Relaxed point defects in V3B2O6 (Pnnm)

Each is one defect in a periodic cell, named by the atoms that it adds and removes. Nearby atoms may have rearranged, and its site needn't be the most stable one. Unless it was free, the lattice is the bulk crystal's, which may come from another functional.

One V vacancy (B24O72V35, net moment 1.1 μB), relaxed in r2SCAN+U:
131
Lattice="0 -5.6028 -8.4396 0 -0.1211 16.9593 -13.6745 -0.1211 16.9593" pbc="T T T"
O -1.142 -4.612 -4.202
O -1.338 -4.447 -1.157
O -1.168 -1.99 -0.053
V -4.554 -5.661 0.045
B -2.067 -4.188 0.012
O -3.403 -3.864 -0.004
O -5.957 -4.487 1.2
O -1.394 -4.508 1.186
V -4.534 -2.841 1.527
V -2.277 -5.666 2.746
V -6.841 -5.666 2.752
O -3.678 -4.025 3.085
O -0.907 -1.637 3.073
V -2.282 -2.846 4.23
B -4.727 -1.42 4.226
B -0.184 -1.429 4.244
O -3.409 -1.018 4.195
O -5.689 -4.667 4.279
O -1.136 -4.663 4.279
B -4.371 -4.287 4.263
V -6.837 -2.862 4.26
O -8.222 -4.036 5.447
O -3.648 -4.019 5.416
O -5.407 -1.696 5.406
O -0.875 -1.727 5.41
V -2.257 -5.676 5.837
V -2.264 -0.056 5.772
V -4.542 -2.875 6.982
V -0.007 -2.923 7.002
O -5.936 -4.544 7.344
O -3.137 -1.219 7.331
O -10.566 -4.581 7.383
O -1.422 -4.486 7.352
V -4.538 -5.722 8.506
B -6.657 -4.298 8.505
B -2.067 -4.264 8.519
O -7.978 -3.92 8.499
O -3.425 -3.926 8.526
O -5.702 -1.871 8.508
O -1.133 -1.871 8.529
B -7.023 -1.499 8.495
B -2.458 -1.497 8.509
V 0 -0.06 8.48
B -11.267 -4.277 8.559
O -10.532 -4.571 9.708
O -5.964 -4.573 9.677
O -7.744 -1.238 9.653
O -3.182 -1.245 9.665
O -1.427 -4.365 9.774
V -0.051 -2.967 10.012
V -9.129 -2.921 10.027
V -4.562 -2.927 10.028
V -6.844 -5.734 11.233
V -2.226 -5.692 11.169
O -0.869 -1.785 11.548
O -12.814 -4.063 11.583
O -8.247 -4.086 11.581
O -3.673 -4.105 11.581
O -10.024 -1.742 11.565
O -5.453 -1.741 11.569
V -11.382 -2.921 12.734
V -6.837 -2.923 12.739
V -2.292 -2.925 12.746
B -9.303 -1.477 12.724
B -4.732 -1.484 12.728
B -0.168 -1.51 12.724
O -7.983 -1.111 12.714
O -3.41 -1.104 12.721
O -10.264 -4.741 12.758
O -5.692 -4.734 12.765
B -8.943 -4.361 12.751
B -4.371 -4.368 12.756
B -13.506 -4.335 12.756
O -12.805 -4.06 13.932
O -8.221 -4.104 13.91
O -3.651 -4.103 13.914
O -5.428 -1.76 13.899
O -0.86 -1.782 13.896
O -10.002 -1.739 13.898
V -6.831 -0.111 14.246
V -11.449 -0.153 14.311
V -13.623 -2.878 15.467
V -9.112 -2.918 15.451
V -4.545 -2.924 15.453
O -12.248 -1.48 15.705
O -10.492 -4.6 15.814
O -5.931 -4.607 15.826
O -7.711 -1.273 15.802
O -3.143 -1.274 15.771
O -12.541 -3.974 16.95
B -2.408 -1.569 16.92
B -11.216 -4.348 16.97
B -6.652 -4.346 16.984
O -7.973 -3.974 16.971
O -10.25 -1.919 16.953
O -5.697 -1.925 16.981
B -11.607 -1.581 16.96
B -7.018 -1.548 16.974
V -9.137 -0.123 16.973
O -10.538 -4.626 18.148
O -12.252 -1.359 18.127
O -7.739 -1.301 18.135
O -3.108 -1.264 18.096
V -9.133 -2.97 18.498
V -13.667 -2.922 18.477
V -11.418 -0.169 19.642
V -11.41 -5.789 19.708
O -5.453 -1.809 20.032
O -12.799 -4.118 20.07
O -8.268 -4.149 20.074
O -10.027 -1.826 20.063
B -13.491 -4.416 21.235
V -11.392 -3 21.249
B -9.304 -1.558 21.216
O -12.538 -1.182 21.2
O -7.985 -1.178 21.2
O -10.266 -4.828 21.284
B -8.948 -4.426 21.254
O -12.767 -4.208 22.407
O -9.996 -1.821 22.395
V -11.397 -0.179 22.733
V -6.833 -0.18 22.727
V -9.14 -3.005 23.952
O -7.718 -1.358 24.279
O -12.28 -1.338 24.293
V -9.121 -0.184 25.434
O -12.507 -3.856 25.532
O -10.271 -1.982 25.483
B -11.607 -1.657 25.467
O -12.336 -1.398 26.636
O -12.532 -1.233 29.681
